Relaxed structures: amorphous SiO2/HfO2 with an oxide layer of 75% Yb and 25% Nb

Each slab has the added oxide between SiO2 below and HfO2 above. Learned potentials melted, quenched and relaxed it. DFT then relaxed only its middle, for up to 12 steps.

A slab (Hf24Nb2O110Si24Yb6), relaxed in r2SCAN:
166
Lattice="10.5 0 0 0 10.5 0 0 0 29" pbc="T T F"
O 1.498 8.148 5.014
O 4.139 8.991 5.144
O 9.318 9.075 5.116
O 3.448 6.298 5.434
O 6.758 9.815 5.383
Si 2.994 7.885 5.617
Si 0.307 8.926 5.805
O 0.81 10.486 5.908
Si 8.231 9.89 6.042
Si 5.265 9.789 6.07
O 5.073 0.924 6.244
O 8.931 0.849 6.434
O 4.364 3.748 6.475
O 0.397 2.699 6.686
Si 3.603 5.219 6.695
Si 0.012 1.104 6.797
Si 4.455 2.186 7.081
O 2.082 4.79 7.125
O 2.825 8.132 7.225
O 10.45 8.149 7.223
O 2.952 1.601 7.28
O 5.263 8.869 7.447
O 8.076 9.159 7.475
Si 1.056 3.74 7.795
O 4.382 6.175 7.803
O 8.307 6.559 7.894
Si 4.171 7.804 8.083
Si 9.045 8.014 8.053
O 0.596 0.721 8.295
O 5.297 2.321 8.48
Si 2.056 1.378 8.613
O 6.665 4.502 8.595
O 10.365 4.466 8.601
O 1.773 2.918 9.014
O 8.206 2.645 9.055
Si 7.493 5.808 9.133
Si 6.575 3.021 9.255
Si 9.277 3.776 9.615
O 3.913 8.065 9.618
O 9.514 8.127 9.571
O 2.928 0.673 9.781
O 8.51 5.08 10.155
O 6.754 6.869 10.153
O 6.266 2.92 10.823
O 9.944 3.173 10.95
Si 9.627 8.016 11.166
Si 4.186 8.288 11.175
Si 3.013 0.478 11.38
O 2.092 5.243 11.42
O 5.679 8.852 11.412
Si 6.86 7.756 11.544
O 0.246 9.082 11.634
O 8.206 8.614 11.688
O 3.206 9.423 11.731
O 9.921 6.63 11.838
O 1.532 0.779 11.989
O 4.082 6.927 11.991
O 9.617 0.952 12.399
O 3.888 1.417 12.358
Si 9.992 2.536 12.4
Si 3.257 5.609 12.415
Si 0.303 10.345 12.563
Yb 5.5 2.803 12.684
O 4.302 4.447 12.913
Yb 0.56 5.313 12.871
O 6.695 6.928 12.937
O 0.903 3.099 12.996
O 8.96 3.165 13.522
O 2.478 5.851 13.864
Yb 2.035 1.647 14.038
O 0.708 10.177 14.105
O 6.584 3.708 14.389
Si 6.622 7.136 14.544
O 10.433 5.818 14.946
Si 9.109 2.468 15.012
O 6.591 8.683 15.004
O 8.173 1.148 15.141
O 3.716 2.527 15.094
Yb 3.864 4.756 15.156
O 5.446 6.211 15.212
O 0.141 2.017 15.27
O 7.856 6.314 15.268
Nb 7.003 4.681 15.882
O 2.453 0.577 16.029
O 5.278 0.58 16.01
Hf 7.111 10.255 16.047
Yb 0.27 0.057 16.2
O 8.669 3.506 16.212
Si 3.883 1.339 16.267
O 2.165 4.725 16.507
Nb 0.789 6.062 16.492
O 1.694 7.752 16.522
O 5.346 4.045 16.646
O 8.933 9.427 16.591
O 3.859 1.957 17.802
O 10.191 6.988 17.944
O 0.045 1.826 17.989
O 0.103 4.567 18.083
O 7.326 4.627 18.112
O 6.903 9.898 18.094
O 7.238 2.064 18.175
O 3.873 7.228 18.212
O 7.164 7.378 18.234
O 0.435 9.652 18.236
Yb 1.931 3.321 18.312
O 3.807 9.739 18.266
Hf 8.975 3.163 18.443
Hf 2.19 8.494 18.37
Hf 8.899 8.468 18.395
Hf 5.523 3.313 18.543
O 3.776 4.37 18.611
Hf 5.448 8.406 18.708
O 1.83 6.989 19.647
Hf 0.251 0.61 19.689
Hf 3.686 0.621 19.739
Hf 7.198 0.685 19.722
Hf 0.095 5.838 19.743
O 1.994 1.701 19.762
Hf 3.642 5.889 19.776
Hf 7.248 5.92 19.758
O 5.397 1.736 19.901
O 8.99 1.757 19.964
O 8.908 9.749 20.012
O 8.967 4.442 20.132
O 5.475 6.978 20.11
O 8.948 7.034 20.065
O 1.823 4.537 20.189
O 5.691 4.463 20.201
O 2.045 9.701 20.193
O 5.511 9.721 20.238
O 0.23 0.381 21.837
O 3.715 0.373 21.832
O 7.235 0.375 21.837
O 0.231 5.63 21.832
O 3.731 5.626 21.835
O 7.213 5.629 21.837
O 0.225 3.107 22.035
O 3.724 3.097 22.018
O 7.219 3.103 22.025
O 3.728 8.349 22.026
O 0.23 8.353 22.024
O 7.231 8.353 22.034
Hf 1.978 4.22 22.316
Hf 5.47 4.223 22.32
Hf 8.972 4.218 22.317
Hf 1.978 9.471 22.318
Hf 5.478 9.464 22.316
Hf 8.981 9.472 22.323
Hf 0.226 1.634 23.421
Hf 3.722 1.633 23.413
Hf 7.222 1.636 23.415
Hf 0.23 6.886 23.415
Hf 3.727 6.883 23.419
Hf 7.226 6.882 23.421
O 1.974 0.342 23.793
O 5.472 0.342 23.779
O 8.98 0.344 23.795
O 1.979 2.785 23.844
O 5.469 2.783 23.844
O 8.968 2.784 23.843
O 1.979 5.593 23.787
O 5.472 5.591 23.798
O 8.975 5.593 23.784
O 1.977 8.035 23.845
O 5.476 8.033 23.846
O 8.982 8.033 23.847

A slab (Hf24Nb2O110Si24Yb6), relaxed in r2SCAN:
166
Lattice="10.5 0 0 0 10.5 0 0 0 29" pbc="T T F"
O 9.98 6.447 5.048
O 8.835 9.25 5.069
O 1.002 4.284 5.394
O 8.344 1.584 5.476
Si 9.176 7.733 5.687
O 4.013 0.08 5.85
O 3.7 4.014 5.812
O 8.813 4.104 5.79
O 5.351 8.254 5.843
O 2.123 1.965 5.915
Si 10.143 5.045 5.889
O 7.734 7.048 5.879
Si 8.335 0.041 5.998
O 6.27 3.27 6.06
Si 2.203 3.553 6.22
Si 7.845 2.907 6.311
O 1.362 9.98 6.274
O 6.756 10.362 6.337
O 5.545 5.747 6.43
Si 2.582 0.539 6.502
Si 5.262 9.753 6.466
Si 5.084 4.227 6.628
Si 6.294 7.138 6.56
O 10.095 8.07 6.983
O 9.394 0.018 7.253
Si 0.196 9.522 7.339
O 10.331 5.324 7.491
O 1.98 3.914 7.808
O 7.871 2.614 7.926
O 2.798 0.661 8.102
O 6.611 7.559 8.107
O 4.989 9.603 8.053
O 4.756 4.007 8.198
Si 0.583 4.335 8.538
O 10.26 2.956 8.71
O 0.914 9.46 8.788
Si 5.848 8.627 9.023
O 5.61 1.623 9.148
Si 8.749 2.71 9.286
Si 2.063 10.46 9.398
Si 4.995 3.098 9.511
O 6.898 9.667 9.688
O 1.024 5.271 9.766
Si 6.649 0.731 10.034
O 8.153 1.384 10.076
O 4.957 7.79 10.074
O 3.13 9.588 10.202
O 3.619 3.054 10.37
O 8.556 3.918 10.367
O 1.428 0.927 10.537
O 6.047 3.777 10.511
Si 3.721 8.326 10.99
O 2.601 7.174 11.147
Si 1.446 5.964 11.18
O 5.912 0.678 11.483
Si 7.33 3.906 11.479
Si 3.23 3.5 11.88
O 2.229 4.746 11.936
O 0.111 6.4 11.911
Si 1.26 1.2 12.143
O 7.159 5.322 12.277
O 4.484 8.985 12.3
O 10.3 1.728 12.467
O 2.472 2.233 12.6
O 7.586 2.803 12.622
Si 5.421 10.257 12.707
O 4.475 3.728 12.889
O 1.59 10.418 13.113
Yb 9.215 5.819 13.322
Yb 8.573 1.128 13.442
O 6.817 10.007 13.583
Hf 5.659 5.236 13.847
O 4.677 0.629 13.859
O 3.368 5.852 14.337
O 5.632 7.173 14.309
O 8.967 7.567 14.392
O 0.491 5.646 14.611
Si 1.203 10.161 14.681
Yb 3.791 2.447 14.756
O 10.107 0.006 14.912
O 7.461 5.327 14.858
Si 2.021 5.203 15.037
O 1.701 8.662 15.085
O 2.203 3.657 15.325
O 5.348 3.904 15.302
O 7.851 1.658 15.412
Nb 5.972 0.008 15.482
Hf 7.313 7.294 15.55
O 2.071 0.68 15.706
Yb 3.845 7.498 15.699
Yb 0.085 7.46 15.855
O 4.647 9.415 16.031
O 5.32 1.604 16.231
O 7.444 9.435 16.217
O 2.07 6.182 16.422
Hf 6.812 3.086 16.471
O 5.719 6.713 16.793
Yb 9.016 0.374 16.933
O 8.658 6.812 16.921
O 0.332 9.743 17.428
O 8.28 3.893 17.623
Nb 1.737 0.758 17.662
O 3.253 1.921 17.835
O 0.181 1.826 17.904
O 7.289 1.498 18.034
O 3.599 7.531 17.991
O 0.308 7.301 18.065
O 5.598 3.822 18.189
Hf 5.303 5.985 18.526
Hf 2.011 6.229 18.462
O 0.56 4.801 18.578
Hf 9.124 5.922 18.644
O 3.491 4.935 19.028
O 8.824 9.909 19.064
O 2.185 10.042 19.135
O 7.112 5.617 19.183
O 5.439 9.966 19.349
Hf 3.886 2.996 19.37
Hf 0.057 8.793 19.383
Hf 0.045 3.143 19.549
Hf 7.353 3.535 19.453
Hf 7.166 0.352 19.646
Hf 3.875 8.804 19.57
O 1.945 2.439 20.014
O 5.18 7.299 20.037
O 9.23 7.4 20.007
O 1.948 7.533 20.032
O 8.787 1.999 20.058
O 5.651 2.152 20.075
O 9.081 4.459 20.051
O 0.215 3.45 21.646
O 3.713 3.448 21.65
O 7.218 3.453 21.652
O 0.22 8.699 21.659
O 3.728 8.702 21.657
O 7.224 8.704 21.662
O 0.22 0.925 21.841
O 3.72 0.926 21.847
O 0.22 6.178 21.845
O 3.72 6.179 21.844
O 7.22 0.929 21.853
O 7.219 6.179 21.852
Hf 1.969 2.043 22.131
Hf 5.469 2.044 22.138
Hf 8.971 2.044 22.134
Hf 1.97 7.295 22.139
Hf 5.471 7.296 22.144
Hf 8.971 7.298 22.144
Hf 0.217 4.708 23.229
Hf 3.716 4.708 23.231
Hf 7.218 4.709 23.236
Hf 0.222 9.962 23.237
Hf 3.721 9.96 23.238
Hf 7.221 9.962 23.243
O 1.966 3.419 23.6
O 5.467 3.419 23.605
O 8.969 3.42 23.603
O 1.973 8.67 23.608
O 5.471 8.672 23.613
O 8.972 8.671 23.616
O 1.968 0.612 23.662
O 5.468 0.612 23.667
O 8.975 0.613 23.664
O 1.968 5.858 23.66
O 5.465 5.858 23.667
O 8.97 5.859 23.664

A slab (Hf24Nb2O110Si24Yb6), relaxed in r2SCAN:
166
Lattice="10.5 0 0 0 10.5 0 0 0 29" pbc="T T F"
O 6.786 10.088 5.112
O 1.712 0.873 5.24
O 9.535 0.22 5.317
O 4.285 0.281 5.305
O 4.627 8.132 5.371
O 4.343 5.45 5.619
O 7.779 2.079 5.671
O 3.583 2.873 5.664
O 2.183 6.984 5.687
Si 5.308 9.598 5.722
Si 8.001 0.454 5.85
Si 3.167 1.306 5.873
O 9.868 6.897 5.996
Si 0.483 0.132 6.052
Si 3.774 6.914 6.083
O 8.024 4.979 6.263
O 0.832 9.074 6.325
Si 4.42 4.039 6.447
Si 0.841 7.464 6.474
Si 7.532 3.424 6.595
O 5.934 3.531 6.653
Si 8.569 6.41 6.885
O 7.524 7.674 7.127
O 5.565 9.463 7.319
O 7.997 10.326 7.379
O 0.487 0.898 7.499
O 3.092 1.121 7.478
O 3.866 6.94 7.727
O 8.294 2.97 7.946
Si 7.041 9.083 7.881
O 3.903 4.361 7.961
O 1.005 6.893 7.998
Si 1.804 0.98 8.443
O 9.058 6.115 8.396
Si 3.947 5.738 8.834
Si 10.314 6.85 9.12
O 1.95 2.258 9.431
O 1.745 10.117 9.355
O 7.214 8.868 9.461
Si 7.924 3.044 9.557
O 5.346 5.846 9.589
O 10.15 8.412 9.589
O 7.61 4.629 9.709
O 2.835 5.771 10.019
O 6.645 2.238 10.124
Si 0.412 9.689 10.208
O 9.944 0.465 10.277
O 9.205 2.822 10.546
Si 6.534 5.411 10.547
O 0.034 6.019 10.453
Si 6.64 8.366 10.881
O 5.074 8.643 10.914
Si 2.393 2.253 10.988
O 7.104 6.793 11.202
O 3.521 1.168 11.387
Si 9.965 1.669 11.383
O 3.329 3.6 11.367
Si 2.872 5.198 11.545
O 1.004 2.148 11.786
Yb 5.361 2.485 11.753
O 0.891 9.532 11.751
O 6.167 4.519 11.863
Si 0.059 5.844 12.055
O 7.358 9.062 12.175
O 1.445 5.033 12.261
Yb 4.229 9.827 12.323
O 3.805 6.068 12.517
O 9.304 5.064 12.635
O 9.385 1.199 12.796
O 0.208 7.293 12.782
O 5.712 0.786 12.946
Si 1.063 8.629 13.08
O 2.692 8.533 13.151
Yb 7.474 5.323 13.384
Si 6.942 8.754 13.722
O 5.318 8.477 13.827
O 7.591 7.306 14.186
O 5.523 3.101 14.26
Nb 3.645 6.99 14.292
O 0.578 9.303 14.497
O 7.614 9.993 14.576
Yb 9.594 0.471 14.668
Hf 6.373 1.287 14.777
O 1.905 6.576 14.805
O 8.3 2.138 15.137
O 4.471 5.54 15.092
O 8.316 5.087 15.386
O 4.995 0.212 15.648
O 3.423 8.256 15.959
Hf 4.909 3.791 16.071
Nb 7.978 6.899 16.233
O 0.253 1.971 16.331
Hf 9.244 3.49 16.268
O 9.57 7.757 16.304
Yb 1.287 7.852 16.291
O 6.519 8.123 16.478
O 6.15 2.286 16.664
O 0.13 4.932 16.806
Hf 4.932 9.195 16.85
O 6.187 5.023 16.857
O 3.457 3.197 17.489
O 2.489 0.019 17.878
O 8.18 0.214 17.914
Hf 1.526 1.768 17.884
O 8.308 3.385 18.02
O 1.982 6.427 18.014
Si 0.908 5.178 18.203
O 7.918 6.508 18.155
Hf 6.782 1.535 18.402
O 5.288 0.214 18.554
O 4.348 8.387 18.646
O 1.232 3.632 18.717
Hf 6.637 4.895 18.762
O 10.199 8.615 19.067
O 0.078 1.323 19.196
O 5.693 3.13 19.274
O 4.858 5.562 19.304
O 10.36 5.544 19.389
Hf 3.735 3.578 19.541
Hf 3.58 10.243 19.532
Hf 3.363 6.924 19.601
Hf 9.179 10.292 19.555
Hf 9.07 7.124 19.707
Yb 9.624 3.324 19.767
O 2.901 1.718 19.946
O 7.978 1.627 20.137
O 2.584 5.124 20.228
O 7.948 5.146 20.245
O 2.498 8.669 20.236
O 7.899 8.722 20.204
O 3.844 3.43 21.795
O 9.095 3.426 21.791
O 3.845 6.928 21.794
O 9.094 6.924 21.792
O 3.844 10.427 21.794
O 9.094 10.424 21.792
O 1.316 3.426 21.99
O 6.567 3.425 21.989
O 1.317 6.927 21.989
O 6.565 6.925 21.987
O 1.316 10.427 21.99
O 6.565 10.425 21.987
Hf 2.429 1.677 22.278
Hf 7.679 1.675 22.274
Hf 2.429 5.178 22.278
Hf 7.68 5.175 22.274
Hf 2.43 8.678 22.277
Hf 7.679 8.676 22.275
Hf 5.094 3.425 23.379
Hf 10.342 3.425 23.378
Hf 5.093 6.925 23.378
Hf 10.341 6.925 23.377
Hf 5.093 10.425 23.379
Hf 10.343 10.424 23.378
O 9.044 1.678 23.749
O 9.045 8.676 23.75
O 0.987 1.675 23.802
O 3.795 1.679 23.752
O 6.237 1.675 23.8
O 0.986 5.176 23.8
O 3.795 5.182 23.754
O 6.237 5.174 23.8
O 9.045 5.177 23.75
O 0.987 8.676 23.802
O 3.796 8.678 23.753
O 6.238 8.675 23.798

A slab (Hf24Nb2O110Si24Yb6), relaxed in r2SCAN:
166
Lattice="10.5 0 0 0 10.5 0 0 0 29" pbc="T T F"
O 10.209 9.089 5.179
O 5.078 9.391 5.244
O 7.659 10.104 5.17
O 9.969 1.146 5.267
O 5.818 1.536 5.284
O 4.571 6.675 5.361
O 2.568 8.235 5.38
O 1.618 2.688 5.53
Si 6.171 0 5.745
O 4.926 4.071 5.731
Si 9.177 10.267 5.7
O 2.42 5.132 5.771
Si 4.148 8.184 5.834
O 7.561 3.459 5.919
Si 1.2 8.951 5.894
O 1.77 10.483 5.905
Si 0.911 1.338 6.036
Si 6.017 2.934 6.124
Si 4.015 5.354 6.149
Si 1.333 4.062 6.364
O 10.188 4.301 6.371
O 8.095 7.579 6.711
Si 8.727 3.839 7.008
O 0.701 8.116 7.198
O 9.097 10.41 7.34
O 6.209 0.022 7.375
O 4.386 8.223 7.457
O 0.667 1.459 7.636
O 5.759 2.565 7.694
Si 7.583 6.566 7.711
O 4.184 5.686 7.758
O 1.819 3.884 7.886
O 8.077 5.046 7.869
O 8.884 2.545 7.982
Si 9.695 1.157 8.226
Si 5.887 1.155 8.485
Si 4.749 7.035 8.517
O 6.361 6.863 8.727
Si 0.97 7.788 8.732
O 4.543 0.633 9.118
O 1.287 6.314 9.115
O 2.072 8.881 9.222
Si 1.772 3.207 9.413
O 2.342 1.698 9.641
O 10.063 8.268 9.586
O 9.915 0.5 9.688
O 6.995 1.257 9.665
O 0.224 3.069 9.99
O 4.207 7.547 9.986
Si 3.622 1.031 10.372
O 2.476 4.152 10.537
Si 3.046 8.61 10.466
Si 9.732 9.591 10.459
O 8.181 9.865 11.03
Si 7.629 1.018 11.122
Yb 1.086 5.703 11.079
O 3.466 10.033 11.063
O 4.259 1.986 11.444
O 8.662 2.208 11.429
Si 9.927 3.233 11.425
O 9.738 4.805 11.562
O 2.184 7.889 11.671
O 0.102 9.486 11.818
O 6.666 0.789 12.382
Yb 6.592 9.062 12.558
Yb 3.637 3.504 12.657
Si 1.062 8.563 12.741
O 0.287 2.773 12.778
O 2.143 5.205 12.899
O 4.923 5.171 12.868
O 0.363 7.073 13.105
O 6.859 7.091 13.132
O 4.847 9.512 13.719
Si 1.284 6 13.973
O 1.465 9.271 14.075
Nb 5.887 5.936 14.179
Si 0.786 3.192 14.255
O 7.513 9.572 14.317
O 4.976 2.596 14.355
O 2.373 2.971 14.361
Yb 6.23 1.013 14.527
O 0.37 4.83 14.724
O 7.312 4.824 14.903
O 2.095 6.774 15.085
Si 4.569 9.002 15.22
O 5.095 7.439 15.351
O 0.081 2.591 15.543
O 4.886 5.032 15.935
Yb 3.824 3.044 16.068
Yb 1.036 8.665 16.098
Hf 8.351 9.646 16.053
O 5.12 10.301 16.105
O 10.163 10.415 16.091
O 7.852 1.137 16.178
O 3.262 8.751 16.197
O 9.379 7.883 16.485
Hf 3.408 6.315 16.71
O 2.393 4.488 16.798
Nb 7.024 4.458 16.761
O 8.745 3.774 16.994
Hf 0.356 4.681 16.986
Hf 9.646 1.659 17.06
O 5.993 3.041 17.399
O 2.931 1.675 17.458
O 1.469 6.658 17.534
Hf 3.665 10.248 17.75
O 6.993 6.121 17.78
O 7.5 9.209 17.839
O 1.719 9.669 17.893
O 0.471 3.049 18.066
Hf 8.589 7.441 18.282
O 9.8 5.749 18.405
O 4.179 6.18 18.489
O 9.822 0.564 18.701
O 5.046 0.817 18.824
O 4.69 8.854 18.799
Hf 2.205 2.755 19.135
O 4.062 3.347 19.336
Hf 6.293 9.81 19.424
Hf 5.823 2.608 19.496
Hf 5.777 6.239 19.545
Hf 0.937 6.485 19.529
O 9.967 8.149 19.459
Hf 0.636 9.875 19.535
O 6.711 4.504 19.881
O 1.757 4.661 19.925
O 7.092 7.809 19.926
O 1.962 0.959 19.995
O 7.155 1.078 20.042
O 1.924 8.093 20.073
O 0.612 2.774 21.626
O 5.863 2.777 21.63
O 0.617 6.277 21.629
O 5.866 6.275 21.63
O 0.615 9.779 21.629
O 5.866 9.778 21.631
O 3.141 2.776 21.828
O 8.391 2.775 21.826
O 3.144 6.275 21.827
O 8.394 6.276 21.824
O 3.144 9.777 21.827
O 8.392 9.776 21.833
Hf 2.03 1.025 22.112
Hf 7.28 1.026 22.116
Hf 2.03 4.526 22.113
Hf 7.279 4.526 22.113
Hf 2.032 8.026 22.113
Hf 7.281 8.025 22.115
Hf 4.615 2.775 23.218
Hf 9.867 2.774 23.214
Hf 4.618 6.274 23.216
Hf 9.866 6.274 23.214
Hf 4.617 9.776 23.216
Hf 9.87 9.775 23.217
O 0.665 1.027 23.586
O 3.472 1.026 23.639
O 5.914 1.027 23.588
O 8.724 1.028 23.641
O 0.662 4.525 23.584
O 3.471 4.526 23.642
O 5.913 4.524 23.587
O 8.722 4.526 23.637
O 0.664 8.027 23.585
O 3.474 8.026 23.638
O 5.914 8.024 23.587
O 8.723 8.023 23.641

A slab (Hf24Nb2O110Si24Yb6), relaxed in r2SCAN:
166
Lattice="10.5 0 0 0 10.5 0 0 0 30" pbc="T T F"
O 7.376 3.233 5.353
O 6.539 0.26 5.761
Si 7.037 1.801 6.138
O 9.09 5.178 6.253
O 6.461 5.6 6.307
Si 7.638 4.477 6.394
O 8.537 1.467 6.666
O 10.352 9.984 6.723
O 4.227 7.091 6.767
O 6.605 8.215 6.825
O 0.634 2.072 6.946
O 5.668 2.308 6.878
O 10.481 7.232 6.981
Si 6.073 9.755 6.978
Si 5.798 6.813 7.136
O 4.453 9.65 7.114
O 2.06 8.692 7.248
Si 9.944 0.983 7.252
O 3.15 3.108 7.343
O 0.946 4.693 7.355
Si 10.15 5.696 7.378
Si 0.469 8.68 7.498
Si 3.575 8.362 7.585
Si 1.544 3.213 7.684
O 7.687 3.846 7.892
Si 4.573 2.698 8.004
O 6.627 10.364 8.393
O 5.784 6.479 8.743
O 9.738 0.863 8.853
O 5.279 3.87 8.918
O 9.519 5.755 8.872
O 4.537 1.378 8.96
O 0.088 8.867 9.08
O 3.736 7.984 9.174
O 1.504 2.949 9.272
Si 6.876 3.673 9.276
Si 5.978 0.838 9.525
O 6.956 2.122 9.769
Si 4.883 7.121 9.856
Si 10.343 10.293 9.942
O 7.437 4.76 10.286
Si 8.796 5.699 10.332
O 1.238 0.553 10.41
O 8.439 7.203 10.648
Si 1.502 2.145 10.671
O 5.807 10.461 10.857
O 2.996 2.474 11.198
O 9.395 10 11.171
O 5.072 6.84 11.364
O 9.677 4.974 11.492
O 0.412 2.715 11.721
Yb 9.035 8.297 12.258
Si 9.844 3.676 12.47
Si 5.481 10.495 12.47
Si 3.728 2.216 12.61
O 8.458 2.806 12.634
O 4.013 0.619 12.704
O 5.138 2.989 12.733
Si 5.711 7.402 12.828
O 0.443 7.674 12.814
O 5.291 8.935 12.835
O 7.269 7.225 13.046
O 6.608 0.737 13.325
O 2.551 2.552 13.689
Nb 6.884 2.769 13.733
O 6.915 4.586 13.944
O 10.264 4.164 13.966
Si 1.301 7.648 14.148
O 5.046 6.724 14.153
O 2.713 8.426 14.263
O 1.427 6.216 14.883
Yb 6.982 6.274 15.161
O 4.481 1.965 15.339
O 0.371 8.518 15.261
O 8.146 8.153 15.371
Nb 2.412 2.093 15.524
Hf 4.185 8.033 15.544
O 7.384 2.545 15.615
O 5.023 9.786 15.63
O 1.047 0.874 15.692
Hf 0.306 4.822 15.732
Si 9.567 8.082 16.127
O 1.853 3.713 16.247
Si 4.758 0.731 16.332
O 9.388 3.793 16.736
O 9.762 6.559 16.711
O 5.894 7.407 16.739
O 6.883 4.896 16.819
Si 7.792 3.535 16.879
O 3.214 0.742 17.01
Yb 1.435 9.557 16.968
O 3.02 8.023 17.077
Yb 7.213 9.35 17.123
O 6.102 0.796 17.208
O 9.489 9.299 17.186
O 7.67 2.817 18.377
O 4.523 5.278 18.647
Hf 6.234 6.353 18.575
O 0.898 8.002 18.623
O 1.136 0.109 18.778
O 7.941 0.232 18.833
O 1.188 2.62 18.78
O 4.516 2.584 18.838
O 0.972 5.39 18.768
Yb 9.83 1.498 18.877
O 8.132 5.533 18.94
Yb 2.826 6.714 18.941
O 7.543 8.089 18.868
O 4.479 0.098 19.063
Hf 9.877 6.603 19.073
Hf 6.157 1.375 19.214
Hf 2.812 1.469 19.244
O 4.975 7.713 19.408
O 9.669 2.955 20.34
Hf 1.06 4.017 20.287
Hf 4.508 4.071 20.297
Hf 7.992 4.082 20.34
Hf 0.959 9.245 20.308
Hf 8.152 9.394 20.336
Hf 4.349 9.231 20.437
O 9.718 8.089 20.482
O 2.648 8.161 20.502
O 6.354 2.834 20.599
O 9.783 0.142 20.719
O 2.805 2.875 20.67
O 6.244 5.408 20.693
O 2.675 0.155 20.839
O 2.799 5.36 20.753
O 9.852 5.421 20.8
O 6.301 10.377 20.794
O 1.024 4.213 22.445
O 4.518 4.214 22.444
O 8.021 4.219 22.439
O 1.019 9.465 22.442
O 4.527 9.466 22.44
O 8.018 9.467 22.442
O 1.02 1.489 22.642
O 4.524 1.49 22.636
O 8.022 1.495 22.627
O 1.024 6.739 22.637
O 4.521 6.741 22.634
O 8.021 6.742 22.635
Hf 2.771 0.377 22.925
Hf 6.274 0.374 22.924
Hf 9.769 0.377 22.926
Hf 2.772 5.624 22.93
Hf 6.27 5.626 22.925
Hf 9.771 5.628 22.925
Hf 1.021 2.962 24.029
Hf 4.523 2.959 24.027
Hf 8.021 2.961 24.021
Hf 1.022 8.211 24.025
Hf 4.523 8.211 24.025
Hf 8.02 8.211 24.026
O 6.276 1.81 24.45
O 2.771 4.253 24.404
O 6.27 4.252 24.395
O 9.77 4.254 24.396
O 2.772 9.504 24.394
O 6.271 9.503 24.401
O 9.766 9.504 24.398
O 2.773 1.812 24.453
O 9.767 1.813 24.452
O 2.773 7.063 24.453
O 6.27 7.06 24.452
O 9.771 7.063 24.451
